Relaxed structures from a DFT study of P at the (21-31) twin boundary in hcp Ru

They can include metastable forms and reference structures, such as a clean host or a free molecule. Learned potentials proposed many of the starting structures, and made any amorphous part.

A periodic cell (PRu168), relaxed in r2SCAN with the first 24 atoms held:
169
Lattice="8.6692 6.1701 0 -6.474 6.1701 0 0 0 24.8674" pbc="T T T"
Ru -2.416 6.273 0.571
Ru 2.632 6.273 0.571
Ru 7.68 6.273 0.571
Ru -1.919 2.56 0.914
Ru 3.129 2.56 0.914
Ru 1.702 8.73 0.914
Ru -0.534 4.715 1.592
Ru 4.514 4.715 1.592
Ru 3.087 10.885 1.592
Ru 0.551 2.303 1.689
Ru -0.875 8.473 1.689
Ru 4.173 8.473 1.689
Ru -2.361 2.955 23.524
Ru 2.687 2.955 23.524
Ru -3.431 5.287 23.465
Ru 1.617 5.287 23.465
Ru 6.665 5.287 23.465
Ru 1.261 9.125 23.524
Ru 0.234 3.251 24.295
Ru -1.192 9.421 24.295
Ru 3.856 9.421 24.295
Ru -5.105 6.892 24.648
Ru -0.057 6.892 24.648
Ru 4.99 6.892 24.648
Ru -3.013 4.413 2.393
Ru 2.034 4.414 2.394
Ru 0.607 10.583 2.395
Ru -4.113 6.792 2.503
Ru 0.937 6.793 2.505
Ru 5.982 6.793 2.504
Ru -0.156 0.362 3.248
Ru -1.58 6.532 3.251
Ru 3.467 6.533 3.254
Ru -1.237 2.761 3.469
Ru 3.812 2.76 3.469
Ru 2.384 8.931 3.471
Ru 1.287 2.466 4.147
Ru -0.139 8.635 4.149
Ru -4.853 4.869 4.242
Ru 0.195 4.87 4.247
Ru 5.244 4.87 4.248
Ru 4.907 8.635 4.151
Ru -2.328 4.582 4.979
Ru 2.721 4.582 4.977
Ru 1.295 10.752 4.984
Ru -3.393 6.978 5.123
Ru 1.656 6.977 5.127
Ru 6.703 6.978 5.125
Ru 0.558 0.517 5.835
Ru -0.868 6.689 5.841
Ru 4.181 6.69 5.844
Ru -0.52 2.938 5.999
Ru -1.943 9.111 6.005
Ru 3.105 9.108 6.009
Ru 2.011 2.63 6.71
Ru 0.588 8.799 6.718
Ru 5.636 8.798 6.719
Ru -4.116 5.042 6.858
Ru 0.938 5.049 6.862
Ru 5.981 5.05 6.869
Ru -1.584 4.757 7.603
Ru 3.465 4.765 7.602
Ru 2.035 10.934 7.607
Ru -2.641 7.157 7.729
Ru 2.408 7.159 7.741
Ru 7.451 7.159 7.736
Ru -5.186 6.855 8.423
Ru -0.118 6.87 8.448
Ru 4.926 6.867 8.464
Ru 0.213 3.109 8.585
Ru -1.208 9.283 8.579
Ru 3.835 9.281 8.592
Ru -2.288 2.808 9.27
Ru 2.771 2.822 9.255
Ru 1.341 8.984 9.259
Ru -3.392 5.165 9.474
Ru 1.634 5.207 9.491
Ru 6.691 5.206 9.517
Ru -0.899 4.917 10.232
Ru 4.152 4.938 10.216
Ru -0.53 1.128 10.326
Ru -1.912 7.287 10.292
Ru 3.105 7.301 10.344
Ru 2.731 11.102 10.279
Ru -4.431 7.034 10.878
Ru 0.955 3.289 11.029
Ru 0.595 7.081 11.019
Ru 5.639 7.073 11.033
Ru -0.428 9.428 11.062
Ru 4.591 9.411 11.081
Ru 3.532 2.957 11.78
Ru 2.005 9.108 11.846
Ru -1.617 2.957 11.852
Ru -2.8 5.449 12.189
Ru 7.267 5.446 12.209
Ru 2.234 5.452 12.199
P 1.822 1.936 12.836
Ru -5.522 5.924 13.034
Ru -0.45 6.113 12.978
Ru 4.604 6.054 13.004
Ru 0.416 3.688 13.438
Ru 4.136 9.71 13.363
Ru -0.931 9.759 13.359
Ru -0.954 1.453 14.031
Ru 2.706 7.607 14.044
Ru -2.026 3.855 14.14
Ru 3.076 3.891 14.127
Ru -2.345 7.615 14.075
Ru 1.635 10.017 14.124
Ru 0.142 7.926 14.864
Ru 5.194 7.904 14.862
Ru 1.545 1.72 14.995
Ru -3.791 5.496 15.005
Ru 6.293 5.528 14.96
Ru 1.243 5.562 14.97
Ru -1.294 5.801 15.723
Ru 3.76 5.795 15.714
Ru 2.327 11.962 15.705
Ru -1.63 9.573 15.93
Ru 3.42 9.571 15.935
Ru -0.217 3.397 15.953
Ru -2.726 3.695 16.63
Ru 2.321 3.693 16.613
Ru 0.899 9.865 16.612
Ru -3.052 7.457 16.745
Ru 1.994 7.465 16.716
Ru 7.04 7.463 16.724
Ru -0.528 7.758 17.449
Ru 4.519 7.753 17.45
Ru 0.879 1.586 17.526
Ru -4.521 5.359 17.598
Ru 0.538 5.359 17.59
Ru 5.583 5.358 17.591
Ru -1.984 5.651 18.315
Ru 3.063 5.654 18.314
Ru 1.628 11.814 18.315
Ru -0.916 3.24 18.494
Ru 4.139 3.235 18.473
Ru 2.712 9.402 18.473
Ru -3.441 3.544 19.187
Ru 1.609 3.544 19.19
Ru 0.183 9.714 19.182
Ru 1.269 7.297 19.333
Ru 6.315 7.296 19.334
Ru -3.774 7.298 19.353
Ru 0.169 1.411 20.09
Ru -1.254 7.583 20.083
Ru 3.791 7.581 20.082
Ru -5.249 5.189 20.213
Ru -0.2 5.192 20.212
Ru 4.847 5.191 20.209
Ru -2.713 5.484 20.928
Ru 2.336 5.487 20.927
Ru 7.38 5.485 20.929
Ru -1.628 3.068 21.049
Ru 3.423 3.071 21.045
Ru 1.994 9.239 21.042
Ru 0.873 3.367 21.733
Ru -0.553 9.537 21.728
Ru 4.491 9.536 21.732
Ru -4.466 7.157 21.983
Ru 0.583 7.159 21.979
Ru 5.63 7.158 21.981
Ru -0.508 1.271 22.72
Ru -1.932 7.443 22.709
Ru 3.115 7.443 22.708
Ru -0.891 5.059 22.807
Ru 4.156 5.059 22.808
Ru 2.729 11.228 22.809

A periodic cell (PRu168), relaxed in r2SCAN with the first 24 atoms held:
169
Lattice="8.6692 6.1701 0 -6.474 6.1701 0 0 0 24.8674" pbc="T T T"
Ru -2.416 6.273 0.571
Ru 2.632 6.273 0.571
Ru 7.68 6.273 0.571
Ru -1.919 2.56 0.914
Ru 3.129 2.56 0.914
Ru 1.702 8.73 0.914
Ru -0.534 4.715 1.592
Ru 4.514 4.715 1.592
Ru 3.087 10.885 1.592
Ru 0.551 2.303 1.689
Ru -0.875 8.473 1.689
Ru 4.173 8.473 1.689
Ru -2.361 2.955 23.524
Ru 2.687 2.955 23.524
Ru -3.431 5.287 23.465
Ru 1.617 5.287 23.465
Ru 6.665 5.287 23.465
Ru 1.261 9.125 23.524
Ru 0.234 3.251 24.295
Ru -1.192 9.421 24.295
Ru 3.856 9.421 24.295
Ru -5.105 6.892 24.648
Ru -0.057 6.892 24.648
Ru 4.99 6.892 24.648
Ru -3.019 4.416 2.391
Ru 2.029 4.416 2.391
Ru 0.602 10.585 2.392
Ru -4.118 6.794 2.503
Ru 0.93 6.795 2.505
Ru 5.975 6.792 2.497
Ru -0.166 0.365 3.246
Ru -1.589 6.536 3.25
Ru 3.458 6.536 3.251
Ru -1.247 2.764 3.464
Ru 3.801 2.763 3.468
Ru 2.374 8.934 3.466
Ru 1.274 2.471 4.149
Ru -0.152 8.64 4.15
Ru 4.894 8.639 4.147
Ru -4.865 4.873 4.242
Ru 0.183 4.874 4.241
Ru 5.231 4.875 4.243
Ru -2.343 4.587 4.977
Ru 2.706 4.586 4.977
Ru 1.28 10.756 4.979
Ru -3.407 6.984 5.125
Ru 1.64 6.984 5.125
Ru 6.688 6.984 5.121
Ru 0.547 0.525 5.83
Ru -0.885 6.693 5.841
Ru 4.161 6.695 5.841
Ru -0.536 2.945 5.999
Ru -1.963 9.114 6.005
Ru 3.084 9.118 6.004
Ru 1.994 2.635 6.718
Ru 0.567 8.808 6.718
Ru 5.61 8.812 6.708
Ru -4.136 5.054 6.862
Ru 0.916 5.058 6.861
Ru 5.957 5.051 6.863
Ru -1.609 4.765 7.607
Ru 3.442 4.771 7.598
Ru 2.008 10.944 7.607
Ru -2.665 7.162 7.738
Ru 2.382 7.166 7.74
Ru 7.415 7.17 7.684
Ru -5.2 6.861 8.443
Ru -0.152 6.882 8.45
Ru 4.897 6.873 8.453
Ru 0.184 3.116 8.58
Ru -1.24 9.29 8.576
Ru 3.8 9.287 8.575
Ru -2.332 2.819 9.255
Ru 2.747 2.83 9.269
Ru 1.302 8.995 9.265
Ru -3.439 5.186 9.48
Ru 1.61 5.233 9.459
Ru 6.648 5.213 9.514
Ru -0.59 1.125 10.241
Ru -0.932 4.939 10.229
Ru 4.113 4.93 10.234
Ru 2.7 11.077 10.248
Ru -1.955 7.305 10.327
Ru 3.075 7.31 10.342
Ru 0.987 3.345 11.034
Ru -4.442 7.076 10.958
Ru 0.569 7.071 11.011
Ru 5.584 7.07 11.031
Ru -0.49 9.43 11.066
Ru 4.533 9.419 11.06
Ru 3.45 2.942 11.847
Ru -1.681 2.996 11.846
Ru 1.952 9.099 11.864
Ru 2.225 5.447 12.226
Ru 7.273 5.43 12.182
Ru -2.824 5.49 12.208
P 0.246 1.559 12.317
Ru 4.617 6.047 13.018
Ru -0.439 6.082 13
Ru -5.417 5.834 13.16
Ru 0.491 3.667 13.423
Ru 4.234 9.618 13.366
Ru -0.89 9.753 13.374
Ru 3.09 3.854 14.125
Ru -2.308 7.619 14.051
Ru 2.727 7.603 14.062
Ru 1.7 10.03 14.124
Ru -0.978 1.455 14.168
Ru -1.98 3.894 14.155
Ru 1.629 1.715 14.882
Ru 0.172 7.907 14.868
Ru 5.202 7.881 14.917
Ru -3.747 5.505 15.041
Ru 1.28 5.54 14.977
Ru 6.315 5.514 14.98
Ru -1.244 5.801 15.733
Ru 3.787 5.786 15.72
Ru 2.363 11.96 15.736
Ru -0.179 3.388 15.939
Ru -1.606 9.563 15.933
Ru 3.457 9.563 15.949
Ru -2.691 3.684 16.64
Ru 2.347 3.684 16.613
Ru 0.928 9.859 16.604
Ru -3.03 7.46 16.719
Ru 2.017 7.46 16.721
Ru 7.06 7.452 16.777
Ru 0.923 1.577 17.459
Ru 4.535 7.747 17.475
Ru -0.505 7.753 17.455
Ru -4.489 5.347 17.609
Ru 5.607 5.349 17.596
Ru 0.565 5.354 17.6
Ru -1.962 5.648 18.316
Ru 3.082 5.645 18.316
Ru 1.656 11.809 18.33
Ru -0.883 3.227 18.491
Ru 4.159 3.23 18.477
Ru 2.731 9.4 18.479
Ru -3.419 3.539 19.195
Ru 1.629 3.539 19.187
Ru 0.203 9.708 19.186
Ru -3.761 7.292 19.339
Ru 1.285 7.292 19.336
Ru 6.332 7.289 19.35
Ru 0.187 1.404 20.089
Ru -1.242 7.579 20.084
Ru 3.803 7.576 20.09
Ru -5.234 5.186 20.219
Ru -0.185 5.187 20.214
Ru 4.86 5.185 20.214
Ru -2.701 5.482 20.929
Ru 2.345 5.482 20.928
Ru 7.393 5.481 20.933
Ru 3.432 3.065 21.045
Ru 2.005 9.234 21.047
Ru -1.614 3.064 21.051
Ru 0.883 3.364 21.73
Ru -0.546 9.534 21.729
Ru 4.502 9.533 21.733
Ru -4.457 7.155 21.979
Ru 0.59 7.157 21.98
Ru 5.636 7.155 21.985
Ru -0.5 1.271 22.714
Ru -1.927 7.442 22.711
Ru 3.119 7.441 22.713
Ru -0.887 5.057 22.809
Ru 4.159 5.057 22.809
Ru 2.733 11.227 22.812

A periodic cell (PRu167), relaxed in r2SCAN with the first 24 atoms held:
168
Lattice="8.6692 6.1701 0 -6.474 6.1701 0 0 0 24.8674" pbc="T T T"
Ru -2.416 6.273 0.571
Ru 2.632 6.273 0.571
Ru 7.68 6.273 0.571
Ru -1.919 2.56 0.914
Ru 3.129 2.56 0.914
Ru 1.702 8.73 0.914
Ru -0.534 4.715 1.592
Ru 4.514 4.715 1.592
Ru 3.087 10.885 1.592
Ru 0.551 2.303 1.689
Ru -0.875 8.473 1.689
Ru 4.173 8.473 1.689
Ru -2.361 2.955 23.524
Ru 2.687 2.955 23.524
Ru -3.431 5.287 23.465
Ru 1.617 5.287 23.465
Ru 6.665 5.287 23.465
Ru 1.261 9.125 23.524
Ru 0.234 3.251 24.295
Ru -1.192 9.421 24.295
Ru 3.856 9.421 24.295
Ru -5.105 6.892 24.648
Ru -0.057 6.892 24.648
Ru 4.99 6.892 24.648
Ru -3.019 4.414 2.406
Ru 2.028 4.413 2.406
Ru 0.602 10.583 2.406
Ru -4.12 6.794 2.519
Ru 0.929 6.795 2.519
Ru 5.976 6.793 2.515
Ru -0.167 0.364 3.264
Ru -1.592 6.534 3.267
Ru 3.455 6.533 3.266
Ru -1.25 2.76 3.481
Ru 3.796 2.76 3.482
Ru 2.37 8.927 3.482
Ru 1.267 2.469 4.169
Ru -0.16 8.636 4.166
Ru 4.887 8.635 4.166
Ru -4.872 4.871 4.263
Ru 0.177 4.872 4.267
Ru 5.224 4.871 4.264
Ru -2.351 4.583 5.003
Ru 2.696 4.582 5.004
Ru 1.271 10.75 5.002
Ru -3.416 6.981 5.149
Ru 1.631 6.979 5.141
Ru 6.677 6.979 5.142
Ru 0.531 0.52 5.861
Ru -0.896 6.688 5.868
Ru 4.15 6.689 5.868
Ru -0.547 2.942 6.032
Ru -1.975 9.109 6.029
Ru 3.073 9.108 6.028
Ru 0.557 8.796 6.742
Ru 5.6 8.803 6.739
Ru 1.979 2.628 6.751
Ru 0.899 5.048 6.9
Ru 5.943 5.042 6.887
Ru -4.151 5.054 6.894
Ru -1.635 4.773 7.645
Ru 3.421 4.758 7.643
Ru 1.994 10.934 7.634
Ru 2.358 7.143 7.787
Ru -2.676 7.158 7.78
Ru 7.415 7.159 7.76
Ru -5.211 6.861 8.487
Ru -0.174 6.868 8.5
Ru 4.884 6.863 8.478
Ru 0.154 3.099 8.598
Ru -1.261 9.282 8.604
Ru 3.791 9.282 8.606
Ru -2.345 2.818 9.274
Ru 2.701 2.831 9.332
Ru 1.283 8.991 9.287
Ru 1.596 5.234 9.548
Ru 6.636 5.202 9.541
Ru -3.472 5.219 9.552
Ru -0.578 1.121 10.347
Ru -0.937 4.914 10.305
Ru 4.095 4.919 10.285
Ru 2.685 11.08 10.271
Ru -2.01 7.318 10.403
Ru 3.069 7.311 10.353
P 0.744 3.144 10.9
Ru 0.557 7.078 11.045
Ru 5.601 7.07 11.036
Ru -4.505 7.086 11.056
Ru -0.518 9.408 11.075
Ru 4.539 9.409 11.098
Ru -1.678 2.933 11.845
Ru 3.299 2.988 11.894
Ru 1.943 9.104 11.863
Ru 7.286 5.448 12.223
Ru -2.812 5.466 12.222
Ru 2.265 5.519 12.248
Ru -5.476 5.993 13.027
Ru -0.414 6.017 13.011
Ru 4.655 6.049 13.022
Ru 0.697 3.523 13.161
Ru -0.912 9.739 13.346
Ru 4.143 9.733 13.358
Ru -0.87 1.432 14.01
Ru -2.288 7.602 14.017
Ru 2.756 7.606 14.018
Ru -1.912 3.857 14.08
Ru 3.136 3.879 14.143
Ru 1.672 10.02 14.127
Ru 1.623 1.72 14.819
Ru 0.189 7.9 14.828
Ru 5.243 7.914 14.842
Ru -3.75 5.518 14.94
Ru 1.294 5.505 14.91
Ru 6.345 5.532 14.938
Ru -1.233 5.788 15.681
Ru 3.819 5.804 15.701
Ru 2.388 11.968 15.684
Ru -0.132 3.396 15.847
Ru -1.575 9.571 15.923
Ru 3.467 9.572 15.919
Ru -2.665 3.694 16.573
Ru 2.374 3.694 16.592
Ru 0.945 9.865 16.596
Ru -3.013 7.457 16.677
Ru 2.033 7.456 16.68
Ru 7.088 7.462 16.68
Ru 0.938 1.589 17.417
Ru -0.486 7.745 17.425
Ru 4.561 7.756 17.43
Ru -4.468 5.357 17.565
Ru 0.576 5.351 17.563
Ru 5.627 5.359 17.576
Ru -1.949 5.649 18.284
Ru 3.097 5.649 18.288
Ru 1.672 11.821 18.29
Ru -0.869 3.232 18.438
Ru 4.175 3.226 18.456
Ru 2.748 9.397 18.456
Ru -3.402 3.543 19.161
Ru 1.641 3.541 19.163
Ru 0.216 9.711 19.168
Ru -3.749 7.294 19.312
Ru 1.299 7.293 19.312
Ru 6.348 7.297 19.311
Ru 0.197 1.412 20.06
Ru -1.23 7.58 20.064
Ru 3.818 7.581 20.066
Ru -5.224 5.189 20.191
Ru -0.176 5.187 20.186
Ru 4.872 5.189 20.192
Ru -2.694 5.484 20.908
Ru 2.354 5.484 20.911
Ru 7.402 5.486 20.91
Ru -1.606 3.068 21.027
Ru 3.441 3.067 21.031
Ru 2.014 9.237 21.031
Ru 0.889 3.366 21.715
Ru -0.538 9.536 21.716
Ru 4.512 9.536 21.714
Ru -4.45 7.157 21.964
Ru 0.598 7.156 21.966
Ru 5.646 7.157 21.966
Ru -0.494 1.275 22.695
Ru -1.921 7.444 22.696
Ru 3.128 7.444 22.697
Ru -0.884 5.057 22.792
Ru 4.163 5.057 22.795
Ru 2.737 11.227 22.793

A periodic cell (PRu167), relaxed in r2SCAN with the first 24 atoms held:
168
Lattice="8.6692 6.1701 0 -6.474 6.1701 0 0 0 24.8674" pbc="T T T"
Ru -2.416 6.273 0.571
Ru 2.632 6.273 0.571
Ru 7.68 6.273 0.571
Ru -1.919 2.56 0.914
Ru 3.129 2.56 0.914
Ru 1.702 8.73 0.914
Ru -0.534 4.715 1.592
Ru 4.514 4.715 1.592
Ru 3.087 10.885 1.592
Ru 0.551 2.303 1.689
Ru -0.875 8.473 1.689
Ru 4.173 8.473 1.689
Ru -2.361 2.955 23.524
Ru 2.687 2.955 23.524
Ru -3.431 5.287 23.465
Ru 1.617 5.287 23.465
Ru 6.665 5.287 23.465
Ru 1.261 9.125 23.524
Ru 0.234 3.251 24.295
Ru -1.192 9.421 24.295
Ru 3.856 9.421 24.295
Ru -5.105 6.892 24.648
Ru -0.057 6.892 24.648
Ru 4.99 6.892 24.648
Ru -3.017 4.413 2.408
Ru 2.029 4.412 2.409
Ru 0.604 10.583 2.406
Ru -4.118 6.794 2.518
Ru 0.929 6.794 2.516
Ru 5.978 6.793 2.517
Ru -0.163 0.364 3.268
Ru -1.59 6.533 3.268
Ru 3.458 6.532 3.267
Ru -1.246 2.759 3.484
Ru 3.8 2.758 3.483
Ru 2.374 8.929 3.481
Ru 1.27 2.468 4.172
Ru -0.156 8.636 4.166
Ru 4.893 8.635 4.165
Ru -4.866 4.871 4.266
Ru 0.181 4.871 4.27
Ru 5.229 4.869 4.264
Ru -2.345 4.58 5.004
Ru 2.702 4.581 5.002
Ru 1.277 10.751 5.001
Ru -3.412 6.98 5.149
Ru 1.634 6.976 5.146
Ru 6.686 6.978 5.146
Ru 0.537 0.52 5.87
Ru -0.893 6.688 5.869
Ru 4.157 6.685 5.865
Ru -0.536 2.939 6.045
Ru -1.97 9.109 6.031
Ru 3.082 9.107 6.025
Ru 0.561 8.795 6.741
Ru 5.614 8.798 6.743
Ru 1.984 2.63 6.758
Ru 0.903 5.047 6.894
Ru 5.951 5.044 6.89
Ru -4.142 5.053 6.891
Ru -1.618 4.763 7.644
Ru 2.005 10.933 7.635
Ru 3.421 4.756 7.65
Ru 2.373 7.149 7.769
Ru -2.673 7.161 7.779
Ru 7.425 7.157 7.775
Ru -5.21 6.873 8.503
Ru -0.156 6.857 8.499
Ru 4.892 6.862 8.479
Ru -1.249 9.276 8.605
Ru 3.799 9.281 8.594
Ru 0.181 3.11 8.652
Ru -2.322 2.815 9.285
Ru 2.703 2.824 9.331
Ru 1.308 8.982 9.281
Ru -3.454 5.199 9.538
Ru 6.65 5.197 9.536
Ru 1.588 5.181 9.575
Ru -0.951 4.915 10.28
Ru 4.117 4.909 10.265
Ru 2.684 11.086 10.27
Ru -0.561 1.134 10.384
Ru -1.983 7.296 10.371
Ru 3.073 7.286 10.356
Ru 0.561 7.07 11.041
Ru 5.61 7.06 11.033
Ru -4.492 7.104 11.055
Ru -0.489 9.394 11.085
Ru 4.537 9.403 11.066
Ru 0.867 3.292 11.295
Ru -1.715 2.93 11.901
Ru 3.412 2.945 11.853
Ru 1.971 9.089 11.86
Ru 7.284 5.428 12.207
Ru -2.85 5.462 12.217
Ru 2.263 5.508 12.196
Ru -0.417 5.903 13.017
Ru -5.496 6 12.997
Ru 4.629 6.062 13.011
Ru -0.91 9.773 13.347
Ru 4.124 9.752 13.348
P 0.587 3.721 13.566
Ru -0.925 1.399 13.976
Ru -2.284 7.601 13.987
Ru 2.743 7.607 14.013
Ru 3.109 3.849 14.114
Ru -1.959 3.871 14.09
Ru 1.658 10.019 14.12
Ru 1.609 1.753 14.745
Ru 0.181 7.901 14.812
Ru 5.21 7.92 14.847
Ru -3.778 5.542 14.928
Ru 6.344 5.556 14.934
Ru 1.298 5.534 14.981
Ru -1.251 5.799 15.671
Ru 3.814 5.8 15.693
Ru 2.373 11.974 15.681
Ru -0.149 3.411 15.878
Ru -1.584 9.57 15.907
Ru 3.453 9.582 15.914
Ru -2.684 3.702 16.578
Ru 2.377 3.698 16.595
Ru 0.933 9.871 16.589
Ru -3.023 7.46 16.661
Ru 2.024 7.466 16.682
Ru 7.075 7.469 16.674
Ru 0.929 1.589 17.405
Ru -0.507 7.758 17.417
Ru 4.548 7.761 17.428
Ru -4.481 5.363 17.561
Ru 0.563 5.356 17.563
Ru 5.617 5.361 17.571
Ru -1.96 5.655 18.287
Ru 3.087 5.653 18.287
Ru 1.662 11.827 18.283
Ru -0.88 3.236 18.441
Ru 4.167 3.233 18.45
Ru 2.738 9.405 18.453
Ru -3.412 3.548 19.16
Ru 1.635 3.547 19.161
Ru 0.207 9.716 19.164
Ru -3.757 7.298 19.306
Ru 1.291 7.3 19.311
Ru 6.339 7.302 19.308
Ru 0.191 1.417 20.054
Ru -1.237 7.585 20.061
Ru 3.811 7.585 20.064
Ru -5.229 5.195 20.188
Ru -0.183 5.192 20.189
Ru 4.864 5.192 20.189
Ru -2.7 5.49 20.907
Ru 2.348 5.489 20.909
Ru 7.396 5.488 20.908
Ru -1.611 3.072 21.024
Ru 3.436 3.071 21.028
Ru 2.009 9.24 21.029
Ru 0.886 3.367 21.713
Ru -0.541 9.539 21.715
Ru 4.507 9.54 21.714
Ru -4.453 7.159 21.96
Ru 0.594 7.159 21.965
Ru 5.642 7.16 21.965
Ru -0.496 1.277 22.692
Ru -1.924 7.445 22.695
Ru 3.125 7.446 22.696
Ru -0.887 5.058 22.792
Ru 4.162 5.059 22.793
Ru 2.735 11.229 22.792

A periodic cell (PRu167), relaxed in r2SCAN with the first 24 atoms held:
168
Lattice="8.6692 6.1701 0 -6.474 6.1701 0 0 0 24.8674" pbc="T T T"
Ru -2.416 6.273 0.571
Ru 2.632 6.273 0.571
Ru 7.68 6.273 0.571
Ru -1.919 2.56 0.914
Ru 3.129 2.56 0.914
Ru 1.702 8.73 0.914
Ru -0.534 4.715 1.592
Ru 4.514 4.715 1.592
Ru 3.087 10.885 1.592
Ru 0.551 2.303 1.689
Ru -0.875 8.473 1.689
Ru 4.173 8.473 1.689
Ru -2.361 2.955 23.524
Ru 2.687 2.955 23.524
Ru -3.431 5.287 23.465
Ru 1.617 5.287 23.465
Ru 6.665 5.287 23.465
Ru 1.261 9.125 23.524
Ru 0.234 3.251 24.295
Ru -1.192 9.421 24.295
Ru 3.856 9.421 24.295
Ru -5.105 6.892 24.648
Ru -0.057 6.892 24.648
Ru 4.99 6.892 24.648
Ru -3.014 4.405 2.408
Ru 2.035 4.404 2.408
Ru 0.609 10.576 2.409
Ru -4.112 6.786 2.515
Ru 0.937 6.788 2.516
Ru 5.984 6.788 2.518
Ru -0.153 0.354 3.269
Ru -1.581 6.522 3.266
Ru 3.468 6.521 3.267
Ru -1.239 2.746 3.483
Ru 3.808 2.745 3.483
Ru 2.384 8.914 3.482
Ru 1.281 2.449 4.163
Ru -0.143 8.619 4.168
Ru 4.905 8.619 4.168
Ru -4.855 4.856 4.264
Ru 0.193 4.854 4.264
Ru 5.24 4.853 4.262
Ru -2.328 4.561 5.004
Ru 2.719 4.563 5.003
Ru 1.291 10.73 5.001
Ru -3.396 6.957 5.141
Ru 1.652 6.958 5.143
Ru 6.702 6.957 5.147
Ru 0.558 0.492 5.884
Ru -0.871 6.665 5.864
Ru 4.175 6.663 5.865
Ru -0.522 2.911 6.028
Ru -1.947 9.083 6.029
Ru 3.1 9.083 6.031
Ru 2.009 2.597 6.74
Ru 0.585 8.766 6.743
Ru 5.633 8.766 6.746
Ru -4.117 5.013 6.893
Ru 0.922 5.017 6.889
Ru 5.974 5.016 6.889
Ru -1.592 4.728 7.644
Ru 2.028 10.9 7.642
Ru 3.451 4.722 7.656
Ru -2.644 7.123 7.757
Ru 2.399 7.12 7.771
Ru 7.442 7.115 7.772
Ru -5.177 6.836 8.482
Ru -0.13 6.82 8.484
Ru 4.914 6.82 8.489
Ru 0.207 3.087 8.603
Ru -1.214 9.239 8.608
Ru 3.831 9.242 8.611
Ru -2.288 2.773 9.298
Ru 2.756 2.779 9.266
Ru 1.341 8.958 9.303
Ru 6.659 5.145 9.536
Ru -3.418 5.147 9.557
Ru 1.615 5.138 9.551
Ru -0.919 4.863 10.302
Ru 4.116 4.852 10.3
Ru 2.696 11.015 10.278
Ru -0.498 1.07 10.42
Ru -1.941 7.248 10.356
Ru 3.104 7.253 10.374
P -4.399 7.062 10.883
Ru 0.596 7.032 11.026
Ru 5.652 7.03 11.024
Ru 0.941 3.127 11.099
Ru 4.578 9.344 11.105
Ru -0.486 9.353 11.11
Ru 3.355 2.824 11.884
Ru -1.652 2.896 11.867
Ru 1.968 9.064 11.869
Ru 2.252 5.431 12.2
Ru 7.297 5.431 12.201
Ru -2.865 5.467 12.221
Ru -5.468 6.207 12.808
Ru -0.487 6.112 12.991
Ru 4.58 6.093 12.994
Ru 0.461 3.685 13.343
Ru -0.972 9.819 13.336
Ru 4.071 9.869 13.339
Ru -0.9 1.494 14.013
Ru 2.717 7.654 14.024
Ru -2.006 3.907 14.108
Ru 3.053 3.901 14.12
Ru -2.315 7.665 14.076
Ru 1.616 10.068 14.112
Ru 1.582 1.809 14.829
Ru 0.162 7.974 14.83
Ru 5.196 7.967 14.815
Ru -3.804 5.6 14.901
Ru 1.245 5.595 14.941
Ru 6.301 5.587 14.939
Ru -1.286 5.837 15.7
Ru 3.769 5.84 15.694
Ru 2.349 12.017 15.667
Ru -0.199 3.443 15.894
Ru -1.618 9.615 15.905
Ru 3.43 9.613 15.892
Ru -2.717 3.744 16.577
Ru 2.33 3.738 16.581
Ru 0.908 9.911 16.59
Ru -3.052 7.502 16.696
Ru 2.001 7.507 16.689
Ru 7.047 7.504 16.679
Ru 0.899 1.626 17.419
Ru -0.524 7.792 17.422
Ru 4.524 7.795 17.417
Ru -4.507 5.399 17.564
Ru 0.539 5.395 17.569
Ru 5.59 5.4 17.569
Ru -1.983 5.682 18.287
Ru 3.069 5.683 18.287
Ru 1.646 11.855 18.274
Ru -0.903 3.263 18.451
Ru 4.145 3.263 18.451
Ru 2.72 9.433 18.451
Ru -3.433 3.572 19.163
Ru 1.614 3.572 19.164
Ru 0.189 9.744 19.163
Ru -3.776 7.323 19.316
Ru 1.273 7.323 19.313
Ru 6.321 7.323 19.308
Ru 0.174 1.435 20.062
Ru -1.252 7.605 20.063
Ru 3.797 7.605 20.062
Ru -5.245 5.212 20.187
Ru -0.197 5.212 20.191
Ru 4.852 5.211 20.192
Ru -2.712 5.503 20.91
Ru 2.337 5.503 20.909
Ru 7.385 5.503 20.909
Ru -1.624 3.088 21.029
Ru 3.425 3.088 21.03
Ru 1.998 9.258 21.028
Ru 0.877 3.38 21.714
Ru -0.549 9.551 21.714
Ru 4.499 9.55 21.713
Ru -4.462 7.169 21.967
Ru 0.586 7.168 21.966
Ru 5.634 7.169 21.965
Ru -0.502 1.283 22.693
Ru -1.928 7.452 22.694
Ru 3.119 7.452 22.692
Ru -0.89 5.065 22.794
Ru 4.158 5.066 22.793
Ru 2.732 11.235 22.794
